Relaxed crystal structures

Cs8Zn11GeS16 (P1), relaxed in r2SCAN:
{"group": "P1", "cell": {"a": 11.875, "b": 11.284, "c": 9.565, "alpha": 53.75, "beta": 70.72, "gamma": 89.8}, "sites": [["Ge", "1a", 0.9907, 0.2956, 0.0092], ["Zn", "1a", -0.0028, -0.0005, 0.0018], ["Zn", "1a", 0.4998, -0.0019, 0], ["Zn", "1a", 0.2541, 0.4872, 0.0215], ["Zn", "1a", 0.7466, 0.5063, -0.0184], ["Zn", "1a", 0.4989, 0.273, -0.0002], ["Zn", "1a", 0.0002, 0.7224, 0.0002], ["Zn", "1a", 0.5009, 0.7276, 0], ["Zn", "1a", 0.2497, 0.7699, 0.0057], ["Zn", "1a", 0.7512, 0.775, -0.0051], ["Zn", "1a", 0.249, 0.22, 0.0197], ["Zn", "1a", 0.7464, 0.2331, -0.0159], ["S", "1a", 0.147, 0.2291, 0.8384], ["S", "1a", 0.6542, 0.2252, 0.8093], ["S", "1a", 0.939, 0.9564, 0.819], ["S", "1a", 0.4353, 0.9571, 0.8187], ["S", "1a", 0.4075, 0.4561, 0.8194], ["S", "1a", 0.8908, 0.4743, 0.7742], ["S", "1a", 0.1871, 0.7096, 0.8327], ["S", "1a", 0.6861, 0.7332, 0.8084], ["S", "1a", 0.8399, 0.0527, 0.1722], ["S", "1a", 0.3452, 0.036, 0.1885], ["S", "1a", 0.061, 0.7766, 0.1803], ["S", "1a", 0.5657, 0.776, 0.181], ["S", "1a", 0.113, 0.2493, 0.2334], ["S", "1a", 0.5919, 0.2763, 0.1786], ["S", "1a", 0.3161, 0.5429, 0.1919], ["S", "1a", 0.8137, 0.5411, 0.1684], ["Cs", "1a", 0.2437, 0.6315, 0.5019], ["Cs", "1a", 0.7373, 0.635, 0.4832], ["Cs", "1a", 0.0063, 0.867, 0.5031], ["Cs", "1a", 0.5062, 0.8706, 0.5016], ["Cs", "1a", 0.4933, 0.3722, 0.4993], ["Cs", "1a", 0.995, 0.3706, 0.4954], ["Cs", "1a", 0.2629, 0.1172, 0.5223], ["Cs", "1a", 0.7579, 0.1322, 0.4985]]}

Cs8Zn11GeS16 (P1), no spin, relaxed in r2SCAN:
{"group": "P1", "cell": {"a": 11.777, "b": 11.526, "c": 9.438, "alpha": 53.56, "beta": 72.86, "gamma": 92.08}, "sites": [["Ge", "1a", -0.007, -0.0228, 0.0582], ["Zn", "1a", -0.0102, 0.2777, 0.0077], ["Zn", "1a", 0.5009, 0.0008, -0.0035], ["Zn", "1a", 0.253, 0.4934, 0.0003], ["Zn", "1a", 0.7497, 0.5061, -0.0019], ["Zn", "1a", 0.4945, 0.2767, -0.0041], ["Zn", "1a", 0.0087, 0.7077, 0.0211], ["Zn", "1a", 0.5097, 0.7256, -0.0048], ["Zn", "1a", 0.2618, 0.7498, 0.0081], ["Zn", "1a", 0.7555, 0.772, 0.0071], ["Zn", "1a", 0.2465, 0.2232, 1.0033], ["Zn", "1a", 0.7384, 0.2445, -0.0061], ["S", "1a", 0.1455, 0.2226, 0.8233], ["S", "1a", 0.6507, 0.2338, 0.8094], ["S", "1a", 0.948, 0.948, 0.8443], ["S", "1a", 0.441, 0.9494, 0.8167], ["S", "1a", 0.404, 0.4561, 0.8103], ["S", "1a", 0.9064, 0.4656, 0.8162], ["S", "1a", 0.1873, 0.7127, 0.8195], ["S", "1a", 0.698, 0.735, 0.8086], ["S", "1a", 0.8203, 0.0625, 0.1827], ["S", "1a", 0.3416, 0.0413, 0.1782], ["S", "1a", 0.0831, 0.7244, 0.2138], ["S", "1a", 0.5704, 0.7813, 0.1769], ["S", "1a", 0.0935, 0.2665, 0.19], ["S", "1a", 0.5846, 0.2876, 0.1782], ["S", "1a", 0.3313, 0.5279, 0.1801], ["S", "1a", 0.8116, 0.5412, 0.1893], ["Cs", "1a", 0.2475, 0.6255, 0.4952], ["Cs", "1a", 0.746, 0.6326, 0.5], ["Cs", "1a", 0.0141, 0.8639, 0.5078], ["Cs", "1a", 0.5069, 0.8723, 0.4944], ["Cs", "1a", 0.4922, 0.3723, 0.4979], ["Cs", "1a", 0.9872, 0.3485, 0.5236], ["Cs", "1a", 0.2608, 0.119, 0.5096], ["Cs", "1a", 0.7523, 0.1324, 0.5014]]}

Cs8Zn11GeS16 (P1), relaxed in r2SCAN:
{"group": "P1", "cell": {"a": 11.775, "b": 11.527, "c": 9.438, "alpha": 53.54, "beta": 72.9, "gamma": 92.09}, "sites": [["Ge", "1a", -0.0073, -0.0232, 0.0581], ["Zn", "1a", -0.0104, 0.2773, 0.0081], ["Zn", "1a", 0.5009, 0.0008, -0.0033], ["Zn", "1a", 0.2531, 0.4934, 0.0002], ["Zn", "1a", 0.7498, 0.506, -0.0018], ["Zn", "1a", 0.4946, 0.2767, -0.004], ["Zn", "1a", 0.0088, 0.7077, 0.0206], ["Zn", "1a", 0.5098, 0.7256, -0.0048], ["Zn", "1a", 0.262, 0.75, 0.0076], ["Zn", "1a", 0.7556, 0.772, 0.007], ["Zn", "1a", 0.2464, 0.2232, 0.0034], ["Zn", "1a", 0.7384, 0.2444, -0.0056], ["S", "1a", 0.1453, 0.222, 0.8239], ["S", "1a", 0.6507, 0.2338, 0.8097], ["S", "1a", 0.948, 0.9481, 0.8435], ["S", "1a", 0.4412, 0.9496, 0.8166], ["S", "1a", 0.4039, 0.4561, 0.8103], ["S", "1a", 0.9065, 0.4657, 0.8163], ["S", "1a", 0.1874, 0.7128, 0.8192], ["S", "1a", 0.6979, 0.735, 0.8087], ["S", "1a", 0.8199, 0.0624, 0.1835], ["S", "1a", 0.3416, 0.0412, 0.1783], ["S", "1a", 0.0834, 0.7253, 0.2128], ["S", "1a", 0.5705, 0.7813, 0.1769], ["S", "1a", 0.0936, 0.2666, 0.1899], ["S", "1a", 0.5846, 0.2877, 0.1783], ["S", "1a", 0.3312, 0.5281, 0.18], ["S", "1a", 0.8118, 0.5412, 0.1894], ["Cs", "1a", 0.2474, 0.6255, 0.4952], ["Cs", "1a", 0.7457, 0.6326, 0.5002], ["Cs", "1a", 0.014, 0.864, 0.5076], ["Cs", "1a", 0.5069, 0.8724, 0.4944], ["Cs", "1a", 0.4922, 0.3722, 0.4981], ["Cs", "1a", 0.9872, 0.349, 0.5233], ["Cs", "1a", 0.2608, 0.1191, 0.5093], ["Cs", "1a", 0.7525, 0.1324, 0.5017]]}

Cs8LiZn10AsS16 (P1), relaxed in r2SCAN:
{"group": "P1", "cell": {"a": 11.889, "b": 11.37, "c": 9.563, "alpha": 53.25, "beta": 70.94, "gamma": 89.6}, "sites": [["As", "1a", 0.9853, 0.2884, 1.0097], ["Li", "1a", -0.0025, -0.006, 0.0017], ["Zn", "1a", 0.4995, -0.0021, -0.0003], ["Zn", "1a", 0.2545, 0.4904, 0.0186], ["Zn", "1a", 0.7439, 0.502, -0.0064], ["Zn", "1a", 0.4971, 0.2763, -0.0014], ["Zn", "1a", 0.001, 0.7289, 0.0013], ["Zn", "1a", 0.5024, 0.7243, 0.0004], ["Zn", "1a", 0.2481, 0.7618, 0.014], ["Zn", "1a", 0.7542, 0.7736, -0.0107], ["Zn", "1a", 0.2509, 0.2297, 0.0168], ["Zn", "1a", 0.736, 0.2298, -0.0055], ["S", "1a", 0.14, 0.245, 0.8405], ["S", "1a", 0.6527, 0.2266, 0.811], ["S", "1a", 0.9366, 0.952, 0.8134], ["S", "1a", 0.4342, 0.9526, 0.8229], ["S", "1a", 0.4093, 0.4618, 0.8143], ["S", "1a", 0.8942, 0.4636, 0.7888], ["S", "1a", 0.187, 0.7101, 0.8317], ["S", "1a", 0.6853, 0.7265, 0.8077], ["S", "1a", 0.842, 0.0649, 0.1709], ["S", "1a", 0.3461, 0.041, 0.1832], ["S", "1a", 0.0637, 0.7651, 0.1892], ["S", "1a", 0.5689, 0.7765, 0.1768], ["S", "1a", 0.1126, 0.2526, 0.2317], ["S", "1a", 0.5879, 0.2766, 0.1821], ["S", "1a", 0.3206, 0.5364, 0.1938], ["S", "1a", 0.8146, 0.5373, 0.173], ["Cs", "1a", 0.2484, 0.6416, 0.4863], ["Cs", "1a", 0.7439, 0.6369, 0.4775], ["Cs", "1a", 0.0089, 0.8672, 0.5025], ["Cs", "1a", 0.5041, 0.8686, 0.506], ["Cs", "1a", 0.4944, 0.3729, 0.4987], ["Cs", "1a", 0.9953, 0.3675, 0.4967], ["Cs", "1a", 0.2583, 0.1129, 0.53], ["Cs", "1a", 0.7568, 0.1257, 0.5132]]}

Rb8Zn11GeS16 (C2), relaxed in r2SCAN:
{"group": "C2", "cell": {"a": 14.991, "b": 11.017, "c": 11.718, "beta": 114.44}, "sites": [["Rb", "4c", 0.2412, 0, 0.7633], ["Rb", "4c", 0.2474, 0.7421, 0.5057], ["Rb", "4c", 0.25, 0.0059, 0.2561], ["Rb", "4c", 0.2497, 0.7453, 0.0068], ["Zn", "2a", 0, 0.1207, 0], ["Zn", "2a", 0, 0.3968, 0], ["Zn", "2a", 0, 0.85, 0], ["Zn", "2b", 0, 0.1262, 0.5], ["Zn", "2b", 0, 0.8457, 0.5], ["Zn", "4c", 0.0024, 0.8976, 0.251], ["Zn", "4c", 0.0091, 0.3498, 0.2497], ["Zn", "4c", 0.0104, 0.6209, 0.2468], ["Ge", "2b", 0, 0.4304, 0.5], ["S", "4c", 0.0895, 0.7474, 0.6885], ["S", "4c", 0.0896, 0.2698, 0.6562], ["S", "4c", 0.0951, 0.4901, 0.9117], ["S", "4c", 0.0952, 0.9917, 0.441], ["S", "4c", 0.0969, 0.9906, 0.9369], ["S", "4c", 0.1002, 0.2517, 0.1584], ["S", "4c", 0.1017, 0.7619, 0.1877], ["S", "4c", 0.1215, 0.4873, 0.3928]]}

K8Zn11GeS16 (C2), relaxed in r2SCAN:
{"group": "C2", "cell": {"a": 14.714, "b": 10.753, "c": 11.645, "beta": 114.82}, "sites": [["K", "4c", 0.2427, 0, 0.7613], ["K", "4c", 0.2473, 0.7463, 0.5029], ["K", "4c", 0.2493, 0.0086, 0.2521], ["K", "4c", 0.2497, 0.7495, 0.005], ["Zn", "2a", 0, 0.1228, 0], ["Zn", "2a", 0, 0.4003, 0], ["Zn", "2a", 0, 0.8519, 0], ["Zn", "2b", 0, 0.1316, 0.5], ["Zn", "2b", 0, 0.8478, 0.5], ["Zn", "4c", 0.0018, 0.9026, 0.251], ["Zn", "4c", 0.0091, 0.3512, 0.2503], ["Zn", "4c", 0.0105, 0.624, 0.2465], ["Ge", "2b", 0, 0.4403, 0.5], ["S", "4c", 0.0941, 0.276, 0.658], ["S", "4c", 0.0938, 0.7487, 0.6899], ["S", "4c", 0.0985, 0.9962, 0.4423], ["S", "4c", 0.0992, 0.4939, 0.9155], ["S", "4c", 0.102, 0.9944, 0.9383], ["S", "4c", 0.1041, 0.2529, 0.1618], ["S", "4c", 0.1059, 0.7657, 0.1895], ["S", "4c", 0.1261, 0.4906, 0.3957]]}

Rb12Zn17GeS24 (C2), relaxed in r2SCAN:
{"group": "I2", "cell": {"a": 13.617, "b": 11.048, "c": 17.47, "beta": 91.02}, "sites": [["Ge", "2a", 0, 0.4289, 0], ["Zn", "2a", 0, 0.1262, 0], ["Zn", "2a", 0, 0.8451, 0], ["Zn", "4c", 0.0073, 0.3506, 0.8299], ["Zn", "4c", 0.008, 0.6209, 0.8281], ["Zn", "4c", -0.0005, 0.8975, 0.8328], ["Zn", "4c", -0.0028, 0.1219, 0.6652], ["Zn", "4c", -0.0005, 0.3983, 0.6655], ["Zn", "4c", -0.0024, 0.849, 0.6654], ["Zn", "2b", 0, 0.8978, 0.5], ["Zn", "2b", 0, 0.3457, 0.5], ["Zn", "2b", 0, 0.6227, 0.5], ["S", "4c", 0.092, 0.7485, 0.0948], ["S", "4c", 0.0911, 0.2686, 0.0737], ["S", "4c", 0.0967, 0.4905, 0.243], ["S", "4c", 0.0956, 0.9914, 0.928], ["S", "4c", 0.0999, 0.9902, 0.2599], ["S", "4c", 0.0971, 0.2522, 0.7378], ["S", "4c", 0.0983, 0.7613, 0.7575], ["S", "4c", 0.1205, 0.4881, 0.8874], ["S", "4c", 0.0999, 0.2563, 0.4095], ["S", "4c", 0.0992, 0.7546, 0.4277], ["S", "4c", 0.0975, 0.4894, 0.5744], ["S", "4c", 0.0949, 0.9907, 0.593], ["Rb", "4c", 0.249, 0.0003, 0.0878], ["Rb", "4c", 0.2441, 0.0039, 0.7631], ["Rb", "4c", 0.2477, 0.0043, 0.4229], ["Rb", "4c", 0.2515, 0.7425, 0.919], ["Rb", "4c", 0.2452, 0.7448, 0.5908], ["Rb", "4c", 0.2504, 0.7443, 0.2545]]}

Rb12Zn17SnS24 (C2), relaxed in r2SCAN:
{"group": "I2", "cell": {"a": 13.659, "b": 11.02, "c": 17.586, "beta": 91.1}, "sites": [["Sn", "2a", 0, 0.4506, 0], ["Zn", "2a", 0, 0.1302, 0], ["Zn", "2a", 0, 0.8452, 0], ["Zn", "4c", 0.0072, 0.3485, 0.8282], ["Zn", "4c", 0.0095, 0.6209, 0.8246], ["Zn", "4c", 0, 0.898, 0.8327], ["Zn", "4c", -0.0028, 0.1216, 0.6644], ["Zn", "4c", -0.0004, 0.3984, 0.6647], ["Zn", "4c", -0.0022, 0.8493, 0.6648], ["Zn", "2b", 0, 0.8971, 0.5], ["Zn", "2b", 0, 0.3449, 0.5], ["Zn", "2b", 0, 0.622, 0.5], ["S", "4c", 0.0896, 0.7466, 0.0955], ["S", "4c", 0.0917, 0.2686, 0.0761], ["S", "4c", 0.0964, 0.4905, 0.2444], ["S", "4c", 0.0945, 0.9919, 0.9286], ["S", "4c", 0.0992, 0.9899, 0.2601], ["S", "4c", 0.0968, 0.2516, 0.7362], ["S", "4c", 0.0988, 0.7633, 0.7566], ["S", "4c", 0.1245, 0.4871, 0.8803], ["S", "4c", 0.1, 0.2563, 0.4099], ["S", "4c", 0.0985, 0.7539, 0.4277], ["S", "4c", 0.0975, 0.4888, 0.574], ["S", "4c", 0.0944, 0.9907, 0.5923], ["Rb", "4c", 0.2479, 0.0003, 0.0876], ["Rb", "4c", 0.2421, 0.0054, 0.7666], ["Rb", "4c", 0.2434, 0.0039, 0.4208], ["Rb", "4c", 0.2516, 0.7417, 0.9186], ["Rb", "4c", 0.2441, 0.7453, 0.5899], ["Rb", "4c", 0.2505, 0.7441, 0.2543]]}

Rb12Zn17GeS24 (C2), relaxed in r2SCAN:
{"group": "I2", "cell": {"a": 17.325, "b": 13.527, "c": 11.248, "beta": 91.25}, "sites": [["Ge", "2a", 0, 0.025, 0], ["Zn", "2a", 0, 0.5019, 0], ["Zn", "4c", 0.3326, 0.001, -0.0026], ["Zn", "4c", 0.169, -0.0004, 0.4938], ["Zn", "4c", 0.9931, 0.0061, 0.2833], ["Zn", "4c", 0.3321, 0.0012, 0.2727], ["Zn", "4c", 0.6624, -0.0008, 0.2791], ["Zn", "4c", 0.1643, 0.002, 0.2236], ["Zn", "4c", 0.4985, 0.0014, 0.2256], ["Zn", "4c", 0.8249, 0.0007, 0.2436], ["S", "4c", 0.0664, 0.9077, 0.1327], ["S", "4c", 0.4052, 0.9035, 0.1334], ["S", "4c", 0.7377, 0.9021, 0.1394], ["S", "4c", 0.2397, 0.9014, 0.3606], ["S", "4c", 0.5707, 0.9018, 0.3688], ["S", "4c", 0.9059, 0.902, 0.3764], ["S", "4c", 0.9107, 0.1067, 0.1635], ["S", "4c", 0.2571, 0.0969, 0.1288], ["S", "4c", 0.5914, 0.0972, 0.1326], ["S", "4c", 0.0936, 0.0995, 0.3644], ["S", "4c", 0.4259, 0.0997, 0.3652], ["S", "4c", 0.7502, 0.0968, 0.3825], ["Rb", "4c", 0.0777, 0.7499, 0.3795], ["Rb", "4c", 0.4109, 0.7527, 0.3799], ["Rb", "4c", 0.7459, 0.7481, 0.376], ["Rb", "4c", 0.2438, 0.7504, 0.1221], ["Rb", "4c", 0.5792, 0.7573, 0.1131], ["Rb", "4c", 0.9102, 0.7529, 0.1232]]}

Rb12Zn17GeS24 (P1), no spin, relaxed in r2SCAN:
{"group": "P1", "cell": {"a": 13.604, "b": 11.16, "c": 12.25, "alpha": 64.12, "beta": 56.09, "gamma": 90.16}, "sites": [["Ge", "1a", -0.0343, 0.5828, -0.0021], ["Zn", "1a", 0.0036, 0.1482, -0.0013], ["Zn", "1a", 0.0009, 0.8758, -0.0126], ["Zn", "1a", 0.1483, 0.5095, 0.6882], ["Zn", "1a", 0.849, 0.17, 0.3265], ["Zn", "1a", 0.1773, 0.8126, 0.647], ["Zn", "1a", 0.8103, 0.4311, 0.3662], ["Zn", "1a", 0.1752, 0.0872, 0.657], ["Zn", "1a", 0.8136, 0.7369, 0.3377], ["Zn", "1a", 0.3361, 0.4649, 0.3317], ["Zn", "1a", 0.6686, 0.7872, 0.6647], ["Zn", "1a", 0.3295, 0.7327, 0.3376], ["Zn", "1a", 0.6698, 0.0619, 0.6646], ["Zn", "1a", 0.3389, 0.1909, 0.3275], ["Zn", "1a", 0.6637, 0.5111, 0.67], ["Zn", "1a", 0.4994, 0.4001, 0.0007], ["Zn", "1a", 0.5001, 0.8489, -0.0017], ["Zn", "1a", 0.4992, 0.123, -0.0003], ["S", "1a", -0.0011, 0.65, 0.1455], ["S", "1a", 0.0066, 0.8827, 0.7898], ["S", "1a", 0.0335, 0.157, 0.1616], ["S", "1a", 0.9703, 0.3248, 0.8476], ["S", "1a", 0.8576, 0.2477, 0.4903], ["S", "1a", 0.1384, 0.7333, 0.5236], ["S", "1a", 0.1744, 0.0725, 0.8515], ["S", "1a", 0.8271, 0.9237, 0.1474], ["S", "1a", 0.8409, 0.7223, 0.5108], ["S", "1a", 0.1689, 0.2617, 0.4721], ["S", "1a", 0.3494, 0.5222, 0.4896], ["S", "1a", 0.6504, -0.0081, 0.5163], ["S", "1a", 0.3475, 0.0096, 0.5085], ["S", "1a", 0.6549, 0.5179, 0.4832], ["S", "1a", 0.18, 0.5956, 0.8218], ["S", "1a", 0.7961, 0.3626, 0.2188], ["S", "1a", 0.6928, 0.8472, 0.8127], ["S", "1a", 0.3097, 0.6655, 0.184], ["S", "1a", 0.6702, 0.3293, 0.8503], ["S", "1a", 0.3304, 0.1859, 0.1462], ["S", "1a", 0.5204, 0.9174, 0.1492], ["S", "1a", 0.4774, 0.0629, 0.8506], ["S", "1a", 0.51, 0.4059, 0.1817], ["S", "1a", 0.4945, 0.5836, 0.8164], ["Rb", "1a", 0.1622, 0.9092, 0.1766], ["Rb", "1a", 0.8357, 0.0952, 0.822], ["Rb", "1a", 0.4898, 0.247, 0.517], ["Rb", "1a", 0.4995, 0.7646, 0.49], ["Rb", "1a", 0.8238, 0.5788, 0.8348], ["Rb", "1a", 0.1683, 0.4182, 0.156], ["Rb", "1a", 0.3326, 0.8277, 0.8387], ["Rb", "1a", 0.6683, 0.672, 0.1545], ["Rb", "1a", 0.6652, 0.1607, 0.1702], ["Rb", "1a", 0.3298, 0.3349, 0.8307], ["Rb", "1a", 0.9986, 0.482, 0.5163], ["Rb", "1a", 0.0095, 1.0029, 0.4843]]}
